Relaxed structures from a DFT study of an O vacancy holding one H in amorphous InGaZnO4

They can include metastable forms and reference structures, such as a clean host or a free molecule. Learned potentials proposed many of the starting structures, and made any amorphous part.

A periodic cell (24 Ga, 1 H, 24 In, 95 O and 24 Zn atoms, charge +1), relaxed in r2SCAN:
168
Lattice="12.855 0 0 0 12.855 0 0 0 12.855" pbc="T T T"
O 5.392 7.518 0.187
O 11.249 8.815 0.342
O 0.904 8.005 0.381
In 2.97 8.036 0.356
O 8.278 7.382 0.596
O 0.454 11.073 1.044
In 7.938 11.476 1.015
Ga 5.859 0.724 1.094
O 1.023 4.169 1.16
Zn 11.326 10.728 1.161
Zn 4.408 10.962 1.236
Zn 0.488 0.333 1.345
Zn 7.992 3.374 1.253
In 5.033 5.729 1.333
Ga 6.647 8.481 1.333
Ga 10.126 0.948 1.401
Zn 2.593 2.631 1.423
In 11.695 4.129 1.496
O 11.242 6.081 1.554
Zn 12.32 7.622 1.61
O 4.29 1.556 1.838
O 9.938 2.8 1.784
Zn 9.448 6.618 1.945
O 3.208 6.748 1.931
O 6.56 4.501 1.963
O 6.021 11.964 2.006
O 11.562 12.846 1.98
O 6.933 1.891 2.162
Ga 2.134 5.271 2.197
O 5.172 9.383 2.209
O 2.822 11.735 2.166
O 3.621 4.163 2.273
O 8.944 12.777 2.411
O 7.779 9.764 2.463
O 1.508 1.435 2.747
O 6.179 6.969 2.839
In 1.433 10.407 2.868
In 5.348 3.036 3.046
O 10.567 10.429 3.026
O 8.872 5.17 3.247
O 0.299 8.549 3.158
In 3.316 0.443 3.403
O 9.974 7.741 3.514
O 11.93 3.714 3.588
Zn 4.685 8.036 3.646
Ga 9.155 9.363 3.595
Zn 7.849 0.914 3.671
Ga 7.079 5.542 3.711
O 1.267 5.923 3.697
In 6.179 10.751 3.701
O 2.847 9.014 3.849
Zn 10.908 12.25 3.815
Zn 10.116 2.869 3.879
Ga 1.609 7.694 4.207
Zn 11.793 9.426 4.19
O 0.04 11.22 4.282
In 0.288 1.828 4.458
O 11.155 1.241 4.598
O 4.342 1.901 4.623
O 4.345 11.841 4.582
O 8.497 2.392 4.736
O 6.097 4.254 4.651
Ga 0.086 4.861 4.68
In 9.821 6.138 4.875
O 6.985 12.466 4.912
O 5.58 9.271 5.037
H 4.083 6.963 5.088
O 8.387 9.719 5.207
O 1.145 3.532 5.362
O 7.752 6.548 5.385
Zn 3.76 10.124 5.359
O 11.799 5.959 5.56
Zn 4.744 3.575 5.848
O 10.047 11.923 5.821
In 5.247 0.391 5.884
O 1.099 0.57 5.911
O 11.223 8.974 5.919
O 1.348 7.759 6.019
Ga 0.642 11.666 5.987
Zn 8.167 11.479 6.084
In 7.11 8.46 6.268
O 2.111 10.661 6.277
Zn 10.545 0.904 6.492
In 7.875 2.909 6.612
O 9.484 4.828 6.589
Zn 12.375 7.617 6.653
O 3.567 4.699 6.782
Ga 10.747 10.505 6.787
O 5.787 2.205 6.919
Ga 1.942 3.849 7.049
In 4.067 6.761 6.991
Ga 7.896 5.804 7.212
O 3.95 9.036 7.206
Ga 2.046 9.06 7.173
O 8.757 1.164 7.406
O 12.309 11.291 7.385
O 6.113 6.931 7.456
O 11.83 1.891 7.575
Zn 11.29 5.186 7.558
O 7.144 10.365 7.552
O 4.529 12.55 7.721
Zn 0.825 1.163 7.833
O 0.569 4.811 7.757
O 2.482 2.288 7.875
O 8.53 7.354 8.043
O 7.364 4.276 8.146
O 11.707 6.984 8.3
O 9.825 10.077 8.294
In 5.148 10.547 8.295
In 4.449 1.989 8.552
O 2.697 7.061 8.576
O 1.046 9.146 8.665
Zn 2.921 12.26 9.131
Ga 8.627 1.113 9.219
Ga 11.492 2.704 9.174
In 10.166 8.087 9.183
Ga 8.255 10.625 9.19
O 1.067 12.618 9.238
In 1.019 6.059 9.336
Zn 6.973 7.456 9.27
O 11.232 4.516 9.434
In 12.685 10.688 9.46
O 3.628 10.588 9.677
O 6.98 1.716 9.859
O 9.902 2.176 9.948
O 4.777 3.565 9.898
In 2.781 8.764 9.964
O 6.479 11.147 9.965
O 8.939 12.268 9.969
O 0.122 2.199 10.149
O 5.423 8.298 10.123
O 4.126 0.704 10.184
In 6.843 3.886 10.201
O 8.338 9.079 10.31
O 11.352 9.224 10.508
O 6.742 5.994 10.648
O 1.879 4.588 10.697
O 11.833 12.131 10.841
In 6.13 0.076 10.959
Ga 0.324 0.536 10.985
Ga 11.213 5.567 10.972
O 12.703 6.668 10.987
O 9.79 6.733 11.058
Ga 3.552 4.039 11.187
Zn 6.347 9.577 11.173
O 1.026 9.769 11.154
Ga 5.066 6.807 11.316
O 3.21 7.271 11.307
Ga 10.119 12.356 11.437
Zn 9.813 2.855 11.771
Ga 12.591 8.441 11.774
O 1.865 12.545 11.818
Ga 3.32 0.792 11.865
In 0.663 3.374 11.866
Zn 8.206 5.979 12.015
O 8.181 3.952 12.096
O 11.429 4.089 12.176
O 4.628 5.108 12.191
In 9.394 8.883 12.18
O 2.9 2.557 12.25
O 10.007 1.036 12.44
Ga 1.671 10.834 12.507
O 4.697 12.744 12.627
O 7.255 0.307 12.692
O 0.205 1.508 12.696
O 9.734 11.051 12.729
O 7.187 9.767 12.82
O 3.277 10.028 12.832

A periodic cell (24 Ga, 1 H, 24 In, 95 O and 24 Zn atoms, charge +1), relaxed in HSE06:
168
Lattice="12.855 0 0 0 12.855 0 0 0 12.855" pbc="T T T"
O 3.23 9.996 0.053
O 5.401 7.511 0.198
O 0.857 7.951 0.324
In 2.901 8.003 0.318
O 11.236 8.823 0.291
O 8.279 7.387 0.586
In 7.939 11.483 1.021
Ga 5.862 0.713 1.113
O 0.457 11.064 1.05
Zn 7.968 3.376 1.238
O 1.006 4.162 1.167
Zn 11.323 10.729 1.154
In 5.024 5.74 1.342
Ga 6.646 8.495 1.319
Zn 4.394 10.954 1.267
Zn 0.487 0.329 1.373
Ga 10.121 0.953 1.399
Zn 2.596 2.619 1.445
In 11.682 4.149 1.493
O 11.226 6.086 1.579
Zn 12.295 7.637 1.58
O 9.943 2.805 1.777
O 4.295 1.546 1.857
O 3.181 6.729 1.881
O 11.555 -0.001 1.979
O 6.536 4.502 1.959
Zn 9.431 6.629 1.958
O 6.033 11.961 2.021
O 6.921 1.9 2.168
Ga 2.123 5.259 2.197
O 5.203 9.399 2.216
O 2.815 11.742 2.203
O 3.608 4.157 2.284
O 8.939 12.792 2.407
O 7.79 9.77 2.456
O 1.517 1.43 2.778
O 6.152 6.959 2.848
In 1.436 10.408 2.87
In 5.34 3.041 3.044
O 10.562 10.427 3.021
O 0.308 8.552 3.135
O 8.845 5.19 3.254
In 3.33 0.445 3.417
O 9.955 7.745 3.531
O 11.933 3.716 3.571
Zn 4.689 8.064 3.631
Ga 9.152 9.369 3.6
Zn 7.845 0.923 3.676
Ga 7.059 5.545 3.715
O 1.266 5.924 3.696
In 6.202 10.751 3.709
O 2.841 9.006 3.834
Zn 10.925 12.251 3.812
Zn 10.124 2.851 3.874
Ga 1.602 7.695 4.204
Zn 11.801 9.431 4.168
O 0.041 11.227 4.267
In 0.296 1.838 4.469
O 11.175 1.247 4.603
O 4.358 1.896 4.626
O 6.079 4.258 4.638
O 4.366 11.856 4.588
Ga 0.068 4.868 4.663
O 8.504 2.393 4.755
In 9.801 6.138 4.873
O 6.988 12.47 4.924
O 5.579 9.275 5.034
H 4 6.972 5.104
O 8.349 9.723 5.191
Zn 3.768 10.136 5.341
O 1.109 3.546 5.381
O 7.742 6.561 5.39
O 11.775 5.946 5.548
O 10.054 11.925 5.83
In 5.259 0.399 5.887
O 1.09 0.57 5.906
Zn 4.753 3.572 5.855
O 11.233 9.004 5.897
O 1.32 7.785 6.011
Ga 0.633 11.672 5.972
Zn 8.175 11.472 6.084
O 2.103 10.668 6.22
In 7.095 8.463 6.271
Zn 10.551 0.911 6.496
In 7.88 2.909 6.625
O 9.457 4.834 6.577
Zn 12.346 7.617 6.648
O 3.563 4.7 6.769
Ga 10.758 10.511 6.791
O 5.785 2.204 6.938
Ga 1.94 3.864 7.046
In 4.046 6.763 6.968
Ga 2.042 9.091 7.135
Ga 7.891 5.809 7.2
O 3.939 9.065 7.213
O 8.772 1.194 7.425
O 6.075 6.927 7.421
O 12.326 11.278 7.387
O 11.846 1.877 7.59
Zn 11.267 5.207 7.57
O 7.128 10.363 7.559
O 4.536 12.565 7.715
Zn 0.841 1.154 7.83
O 0.604 4.843 7.795
O 2.484 2.302 7.871
O 7.361 4.281 8.139
O 8.466 7.367 8.052
O 11.575 7.012 8.247
O 9.792 10.083 8.263
In 5.153 10.586 8.281
In 4.431 1.977 8.554
O 2.743 7.039 8.588
O 1.107 9.178 8.657
Ga 8.647 1.117 9.234
Ga 11.511 2.687 9.182
Zn 6.895 7.4 9.236
In 10.115 8.111 9.183
Ga 8.257 10.641 9.193
Zn 2.93 12.24 9.204
O 1.079 12.612 9.24
O 11.222 4.491 9.412
In 1.146 5.994 9.395
In 12.709 10.681 9.456
O 3.679 10.577 9.7
O 7.011 1.718 9.89
O 4.787 3.526 9.921
In 2.82 8.76 9.923
O 9.931 2.16 9.961
O 6.493 11.172 9.964
O 8.959 12.273 9.969
O 4.146 0.704 10.198
O 0.128 2.193 10.176
In 6.845 3.875 10.189
O 5.434 8.283 10.153
O 8.374 9.117 10.333
O 11.389 9.227 10.442
O 6.727 5.965 10.646
O 1.911 4.546 10.757
O 11.849 12.124 10.843
Ga 11.229 5.566 10.921
O 12.72 6.66 10.908
In 6.148 0.086 10.974
Ga 0.341 0.522 10.987
O 9.808 6.726 11.043
O 1.042 9.758 11.147
Ga 3.586 3.995 11.23
Zn 6.37 9.589 11.154
Ga 5.069 6.803 11.34
O 3.214 7.278 11.285
Ga 10.136 12.358 11.438
Ga 12.582 8.432 11.716
Zn 9.825 2.86 11.771
O 1.891 12.517 11.795
Ga 3.335 0.773 11.882
In 0.661 3.351 11.893
Zn 8.222 5.981 11.984
O 8.186 3.949 12.088
O 11.452 4.106 12.168
O 4.62 5.114 12.209
In 9.366 8.899 12.205
O 2.929 2.529 12.28
O 10.019 1.036 12.442
Ga 1.659 10.82 12.505
O 4.713 12.736 12.636
O 7.252 0.305 12.708
O 0.256 1.48 12.698
O 9.731 11.064 12.733
O 7.197 9.776 12.817

A periodic cell (24 Ga, 24 In, 96 O and 24 Zn atoms), relaxed in r2SCAN:
168
Lattice="12.855 0 0 0 12.855 0 0 0 12.855" pbc="T T T"
O 3.264 10.033 0.036
O 5.4 7.533 0.201
In 2.931 8.038 0.349
O 0.881 7.951 0.363
O 11.25 8.795 0.365
O 8.294 7.383 0.59
O 0.435 11.075 1.046
In 7.942 11.481 1.019
Ga 5.867 0.727 1.108
O 1.026 4.164 1.166
Zn 11.334 10.688 1.18
Zn 7.996 3.388 1.268
Zn 4.38 10.958 1.32
Zn 0.526 0.334 1.372
Ga 10.154 0.95 1.43
Zn 2.604 2.652 1.444
In 5.023 5.764 1.373
Ga 6.669 8.482 1.355
In 11.702 4.15 1.508
O 11.259 6.1 1.542
Zn 12.378 7.621 1.694
O 4.31 1.58 1.849
O 9.944 2.811 1.785
Zn 9.47 6.635 1.941
O 3.185 6.754 1.907
O 11.602 0.043 2.041
O 6.558 4.518 1.971
O 6.027 11.969 2.025
O 2.77 11.824 2.129
O 6.944 1.903 2.17
Ga 2.123 5.282 2.236
O 5.212 9.395 2.249
O 3.621 4.18 2.295
O 8.954 12.775 2.408
O 7.833 9.776 2.461
O 1.517 1.482 2.774
O 6.243 7.003 2.822
In 1.421 10.427 2.878
In 5.36 3.058 3.058
O 10.644 10.417 3.059
O 8.891 5.175 3.247
O 0.419 8.516 3.19
In 3.322 0.475 3.41
O 9.986 7.742 3.514
O 11.921 3.728 3.6
O 1.177 5.959 3.649
Ga 9.207 9.385 3.612
Zn 7.874 0.919 3.67
Ga 7.1 5.565 3.705
Zn 4.719 8.059 3.689
In 6.232 10.754 3.727
Zn 10.115 2.885 3.884
O 2.845 9.258 3.864
Zn 11 12.235 3.858
Zn 11.893 9.342 4.204
Ga 1.938 7.646 4.305
O 0.051 11.23 4.338
In 0.28 1.868 4.468
O 11.154 1.259 4.618
O 4.347 1.945 4.634
O 4.371 11.899 4.576
O 8.505 2.394 4.744
O 6.136 4.274 4.666
Ga 0.082 4.898 4.674
In 9.825 6.151 4.883
O 3.629 6.932 4.862
O 7.007 12.494 4.927
O 5.589 9.323 5.09
O 8.361 9.765 5.181
O 1.131 3.57 5.388
O 7.763 6.586 5.372
Zn 3.755 10.196 5.364
O 11.779 5.936 5.612
Zn 4.758 3.624 5.849
O 10.065 11.939 5.847
In 5.269 0.433 5.885
O 1.063 0.617 5.934
O 11.141 8.965 5.887
O 1.257 7.949 6.021
Ga 0.662 11.701 6.024
Zn 8.185 11.509 6.102
In 7.119 8.487 6.28
O 2.196 10.835 6.428
Zn 10.54 0.927 6.498
In 7.886 2.942 6.617
O 9.433 4.823 6.583
Zn 12.346 7.651 6.665
Ga 10.752 10.499 6.785
O 5.798 2.238 6.929
O 3.589 4.675 6.858
In 3.994 6.774 6.921
Ga 1.944 3.863 7.068
Ga 7.855 5.818 7.19
O 3.935 9.054 7.237
Ga 2.033 9.165 7.173
O 8.755 1.189 7.42
O 6.054 6.917 7.385
O 12.329 11.234 7.4
O 11.816 1.9 7.599
Zn 11.294 5.203 7.566
O 7.152 10.396 7.561
O 4.555 12.593 7.728
O 0.585 4.838 7.8
Zn 0.815 1.187 7.856
O 2.47 2.298 7.903
O 8.447 7.386 8.037
O 7.351 4.3 8.164
O 11.607 7.015 8.275
O 9.816 10.09 8.295
In 5.146 10.583 8.28
In 4.447 2.005 8.556
O 2.746 7.024 8.609
O 1.082 9.143 8.701
Zn 2.912 12.267 9.122
Ga 8.624 1.12 9.233
Ga 11.479 2.706 9.197
Zn 6.86 7.412 9.214
In 10.107 8.1 9.195
Ga 8.255 10.643 9.201
O 1.058 12.626 9.242
O 11.195 4.513 9.42
In 1.098 6.043 9.389
In 12.691 10.664 9.486
O 3.646 10.612 9.693
O 6.979 1.719 9.873
O 4.784 3.555 9.933
In 2.847 8.755 9.931
O 9.897 2.172 9.979
O 6.479 11.152 9.973
O 8.943 12.279 9.986
O 5.403 8.302 10.14
O 4.118 0.712 10.189
O 0.113 2.206 10.168
In 6.847 3.888 10.212
O 8.35 9.108 10.33
O 11.34 9.214 10.525
O 6.725 5.999 10.65
O 1.897 4.571 10.742
O 11.834 12.13 10.843
In 6.121 0.078 10.969
Ga 0.329 0.532 10.988
Ga 11.21 5.566 10.953
O 9.782 6.726 11.048
O 12.7 6.66 10.959
Ga 3.571 4.026 11.231
Zn 6.373 9.568 11.172
O 1.023 9.761 11.18
Ga 5.062 6.804 11.348
O 3.208 7.27 11.311
Ga 10.127 12.362 11.454
Zn 9.813 2.856 11.801
Ga 12.583 8.425 11.786
O 1.872 12.532 11.806
Ga 3.32 0.785 11.876
In 0.664 3.365 11.896
Zn 8.202 5.991 12.011
O 8.18 3.96 12.103
O 11.43 4.095 12.174
O 4.635 5.11 12.228
In 9.407 8.892 12.194
O 2.908 2.547 12.276
O 10.028 1.037 12.466
Ga 1.666 10.835 12.52
O 4.705 12.756 12.638
O 7.26 0.311 12.697
O 0.224 1.488 12.705
O 9.752 11.058 12.748
O 7.197 9.768 12.828

A periodic cell (24 Ga, 1 H, 24 In, 95 O and 24 Zn atoms, net moment 1 μB), relaxed in r2SCAN:
168
Lattice="12.855 0 0 0 12.855 0 0 0 12.855" pbc="T T T"
O 6.513 10.078 0.012
O 5.365 7.494 0.249
O 11.293 8.669 0.323
O 8.22 7.437 0.441
O 0.869 7.78 0.432
In 2.896 7.881 0.578
O 2.96 9.977 0.635
Zn 4.733 10.8 0.908
O 0.859 4.014 0.978
O 0.226 11.005 0.954
In 7.939 11.536 0.963
Ga 5.837 0.738 1.16
Zn 8.049 3.258 1.159
In 5.308 5.652 1.212
Zn 11.245 10.46 1.178
Ga 6.682 8.544 1.283
O 11.124 6.061 1.419
Zn 0.697 0.394 1.463
Ga 10.305 0.998 1.458
Zn 2.459 3.037 1.536
In 11.705 4.137 1.473
Zn 12.298 7.505 1.716
O 4.346 1.739 1.824
O 9.928 2.837 1.753
O 6.751 4.466 1.944
Zn 9.36 6.616 1.87
O 6.093 11.992 2.07
O 2.283 12.208 2.108
O 7.002 1.859 2.179
O 7.954 9.73 2.157
O 11.826 0.501 2.306
O 3.777 4.459 2.288
O 5.271 9.413 2.303
O 9.066 12.787 2.355
In 1.382 10.437 2.683
O 6.265 6.966 2.797
O 1.596 1.856 2.903
Ga 2.953 5.916 2.989
O 10.603 10.529 3.046
In 5.503 3.067 3.074
O 0.215 8.606 3.103
In 3.271 0.642 3.349
O 8.956 5.203 3.339
O 9.885 7.8 3.344
Ga 9.167 9.452 3.52
O 11.857 3.845 3.602
Zn 4.697 8.116 3.601
Zn 7.968 0.891 3.651
O 1.321 6.138 3.732
O 2.753 9.143 3.711
Ga 7.176 5.615 3.768
In 6.212 10.767 3.756
Zn 11.03 12.339 3.849
Zn 10.005 3.084 3.898
H 3.974 6.616 4.053
Zn 11.856 9.528 4.314
O 0.055 11.285 4.276
In 0.155 1.879 4.427
O 4.332 11.971 4.433
Ga 1.463 7.949 4.467
O 4.403 2.003 4.606
O 6.074 4.394 4.636
Ga 0.124 4.955 4.596
O 11.002 1.382 4.698
O 8.376 2.476 4.715
In 9.931 6.357 4.849
O 7.966 9.883 4.868
O 6.995 12.548 4.919
O 5.323 9.269 5.109
Zn 3.606 10.299 5.123
O 1.063 3.588 5.361
O 7.812 6.678 5.382
O 11.931 6.163 5.459
In 5.25 0.458 5.823
O 0.514 8.902 5.769
O 10.64 8.964 5.755
O 0.959 0.569 5.903
Zn 4.766 3.621 5.857
O 10.009 11.923 5.865
O 2.59 7.572 5.969
Ga 0.704 11.611 5.985
Zn 8.134 11.516 6.098
In 6.988 8.515 6.246
O 2.316 10.834 6.426
Zn 10.507 0.924 6.53
O 9.641 5.008 6.528
In 7.79 2.829 6.63
O 3.512 4.744 6.639
Zn 12.102 7.839 6.644
Ga 10.69 10.486 6.794
O 5.737 2.27 6.945
Ga 1.918 3.872 7.002
Ga 2.05 9.079 7.026
Ga 8.034 5.816 7.142
In 3.993 6.723 7.21
O 6.04 6.89 7.33
O 8.702 1.113 7.424
O 12.344 11.071 7.355
Zn 11.415 5.226 7.516
O 7.142 10.362 7.508
O 11.812 1.839 7.621
O 3.936 9.026 7.743
O 4.673 12.666 7.7
Zn 0.828 1.121 7.819
O 2.441 2.308 7.845
O 0.61 4.91 7.751
O 7.467 4.3 8.094
O 8.397 7.388 8.072
O 11.576 7.053 8.224
O 9.818 10.074 8.347
In 5.081 10.697 8.306
In 4.366 1.853 8.567
O 1.217 9.011 8.659
O 2.979 6.686 8.994
Ga 8.599 1.066 9.245
Ga 11.456 2.671 9.191
Zn 6.791 7.299 9.172
In 10.064 8.055 9.165
Ga 8.246 10.637 9.199
O 1.022 12.534 9.217
O 11.251 4.493 9.363
In 12.717 10.497 9.442
In 1.138 5.931 9.46
Zn 2.765 12.065 9.707
O 6.943 1.667 9.842
In 3.025 8.693 9.822
O 9.843 2.177 9.947
O 4.755 3.477 9.876
O 6.511 11.202 9.898
O 3.841 10.599 10.039
O 8.964 12.251 10.002
In 6.821 3.823 10.135
O 0.052 2.104 10.174
O 5.418 8.209 10.155
O 4.072 0.691 10.322
O 8.296 9.143 10.405
O 11.346 9.084 10.521
O 6.667 5.914 10.618
O 1.871 4.41 10.719
O 11.83 11.97 10.805
Ga 11.191 5.477 10.934
In 6.055 0.057 10.99
Ga 0.29 0.407 10.954
O 12.687 6.571 10.953
O 9.766 6.667 10.994
Zn 6.324 9.589 11.086
Ga 3.552 3.921 11.2
O 1.03 9.659 11.181
Ga 4.973 6.786 11.337
O 3.208 7.429 11.473
Ga 10.155 12.263 11.457
O 1.956 12.357 11.698
Zn 9.789 2.769 11.789
Ga 12.66 8.298 11.784
In 0.61 3.228 11.906
Zn 8.176 5.932 11.918
O 8.14 3.901 12.031
Ga 3.269 0.763 12.066
O 11.337 4.01 12.114
In 9.56 8.757 12.064
O 4.587 5.087 12.171
O 2.939 2.534 12.367
O 10.096 0.939 12.485
O 0.31 1.267 12.64
Ga 1.565 10.745 12.553
O 7.193 0.389 12.684
O 9.679 10.925 12.7
O 4.647 12.642 12.755

A periodic cell (24 Ga, 1 H, 24 In, 95 O and 24 Zn atoms, net moment 1 μB), relaxed in HSE06:
168
Lattice="12.855 0 0 0 12.855 0 0 0 12.855" pbc="T T T"
O 6.538 10.101 0.02
O 5.337 7.55 0.204
O 8.236 7.484 0.35
O 0.855 7.681 0.296
O 11.303 8.678 0.278
In 2.857 7.846 0.426
O 2.92 9.934 0.635
Zn 4.732 10.786 0.854
O 0.756 3.954 0.987
O 0.255 11.004 0.995
In 7.983 11.466 1.027
Zn 11.264 10.464 1.142
Ga 5.933 0.743 1.194
Zn 7.992 3.533 1.305
Ga 6.664 8.556 1.278
Ga 10.259 1.015 1.39
In 11.624 4.161 1.435
In 4.855 5.806 1.381
O 11.108 6.085 1.427
Zn 0.662 0.334 1.451
Zn 12.334 7.498 1.627
O 9.915 2.852 1.712
Zn 2.32 3.145 1.734
Zn 9.36 6.751 1.804
O 4.396 1.653 1.851
O 6.401 4.572 1.878
O 8.065 9.607 2.121
O 2.316 12.216 2.073
O 11.777 0.491 2.227
O 7.024 1.979 2.164
O 6.259 12.071 2.184
O 5.293 9.55 2.294
O 9.098 12.796 2.369
O 3.598 4.417 2.701
O 6.107 7.082 2.741
In 1.508 10.418 2.659
O 1.629 1.812 3.02
In 5.428 3.079 3.036
O 8.686 5.235 3.017
O 0.297 8.582 3.014
O 10.612 10.506 3.007
In 3.33 0.582 3.341
O 9.909 7.695 3.441
Zn 4.623 8.227 3.539
Zn 7.874 0.871 3.6
O 11.754 3.888 3.566
Ga 6.98 5.691 3.638
Ga 9.218 9.38 3.595
Zn 10.963 12.35 3.749
O 2.774 9.121 3.778
In 6.154 10.809 3.815
Zn 10.102 2.821 3.872
O 1.355 6.02 3.992
Ga 3.089 5.36 4.22
H 4.031 6.659 4.186
Zn 11.947 9.61 4.203
O 0.179 11.296 4.271
Ga 1.462 7.891 4.389
O 4.273 11.914 4.545
In 0.27 1.801 4.554
O 4.415 1.962 4.616
O 6.036 4.413 4.605
Ga 12.825 4.93 4.617
O 11.151 1.308 4.715
O 8.462 2.352 4.697
In 9.698 6.004 4.684
O 7.936 9.948 4.82
O 6.947 12.571 4.961
O 5.354 9.238 5.121
O 7.72 6.751 5.231
Zn 3.65 10.182 5.368
O 0.897 3.597 5.485
O 10.521 9.23 5.548
O 11.627 5.91 5.592
O 0.323 8.673 5.671
In 5.236 0.474 5.86
Zn 4.854 3.544 5.878
O 10.017 12.011 5.911
O 1.085 0.542 6.015
O 3.393 4.803 6.019
O 2.507 7.617 6.02
Ga 0.741 11.617 6.005
Zn 8.155 11.559 6.061
In 7.06 8.558 6.217
O 9.098 4.733 6.263
Zn 11.586 7.807 6.292
O 2.204 10.641 6.497
Zn 10.523 0.976 6.553
In 7.902 2.948 6.59
Ga 10.702 10.568 6.791
O 5.786 2.291 6.979
Ga 1.955 3.931 6.986
Ga 1.63 8.954 6.998
Ga 7.792 5.817 7.054
In 4.071 6.933 7.059
O 6.064 6.806 7.24
O 8.748 1.239 7.441
O 12.407 10.958 7.36
O 7.204 10.419 7.499
O 11.882 1.849 7.621
Zn 11.884 5.416 7.649
O 4.197 9.067 7.678
O 4.674 12.709 7.739
O 2.582 2.427 7.817
Zn 0.916 1.177 7.9
O 0.951 5.129 7.891
O 11.43 7.223 8.038
O 8.326 7.402 7.967
O 7.366 4.327 8.172
O 9.838 10.077 8.313
In 5.19 10.77 8.322
In 4.47 1.859 8.649
O 1.296 8.885 8.758
O 3.33 6.59 8.902
Zn 6.747 7.241 9.138
In 9.976 8.057 9.142
Ga 8.607 1.127 9.244
Ga 11.462 2.674 9.177
O 11.298 4.504 9.24
Ga 8.294 10.682 9.174
O 1.079 12.543 9.235
In 12.72 10.452 9.468
In 3.279 8.681 9.645
In 1.55 6.018 9.707
Zn 2.819 12.077 9.769
O 6.953 1.663 9.887
O 9.848 2.246 9.942
O 6.573 11.232 9.922
O 9.015 12.295 9.945
O 4.784 3.446 9.995
O 3.907 10.606 10.006
O 0.072 2.106 10.153
In 6.844 3.837 10.166
O 5.467 8.213 10.185
O 4.12 0.702 10.402
O 8.34 9.173 10.37
O 11.324 9.066 10.475
O 6.633 5.918 10.631
O 1.941 4.348 10.826
Ga 11.246 5.487 10.817
O 12.73 6.596 10.791
O 11.836 11.982 10.762
Ga 0.316 0.393 10.928
O 9.798 6.65 10.914
In 6.103 0.053 11.046
Zn 6.405 9.591 11.089
O 0.954 9.715 11.193
O 3.155 7.37 11.298
Ga 3.606 3.836 11.352
Ga 4.993 6.755 11.356
Ga 10.166 12.286 11.428
Ga 12.645 8.291 11.71
O 2.005 12.348 11.723
Zn 9.755 2.823 11.798
In 0.598 3.185 11.924
Zn 8.185 5.964 11.891
O 11.361 4.05 12.034
In 9.577 8.789 12.038
O 8.142 3.957 12.064
Ga 3.308 0.739 12.169
O 4.516 5.12 12.268
O 10.1 0.97 12.428
O 2.952 2.493 12.5
O 0.327 1.226 12.61
Ga 1.549 10.75 12.554
O 7.246 0.328 12.722
O 9.7 10.949 12.672
O 4.702 12.601 12.807
